Relaxed surfaces of Ca2NdAg2 (P4/mbm)

Miller indices refer to the conventional cell with roughly a = 8.1 Å, c = 4.3 Å. A slab's termination, or an adsorbate's site, needn't be the most stable one. Unless it was free, the lattice is the bulk crystal's, which may come from another functional.

A (001) slab (12 Ag, 12 Ca and 6 Nd atoms), relaxed in r2SCAN with the first 10 atoms held:
30
Lattice="7.9429 0 0 0 7.9429 0 0 0 26.8687" pbc="T T F"
Ca 2.644 1.327 12.299
Ca 6.616 2.644 12.299
Ca 1.327 5.299 12.299
Ca 5.299 6.616 12.299
Nd 0 0 14.569
Ag 4.968 0.997 14.569
Ag 0.997 2.975 14.569
Nd 3.971 3.971 14.569
Ag 6.946 4.968 14.569
Ag 2.975 6.946 14.569
Ca 2.597 1.374 7.844
Ca 6.569 2.597 7.844
Ca 1.374 5.346 7.844
Ca 5.346 6.569 7.844
Ag 4.966 0.995 9.936
Ag 0.995 2.977 9.936
Ag 6.948 4.966 9.936
Ag 2.977 6.948 9.936
Nd 0 0 10.06
Nd 3.971 3.971 10.06
Ca 2.624 1.347 16.829
Ca 6.595 2.624 16.829
Ca 1.347 5.319 16.829
Ca 5.319 6.595 16.829
Ag 4.955 0.984 18.931
Ag 0.984 2.988 18.931
Ag 6.959 4.955 18.931
Ag 2.988 6.959 18.931
Nd 0 0 19.169
Nd 3.971 3.971 19.169
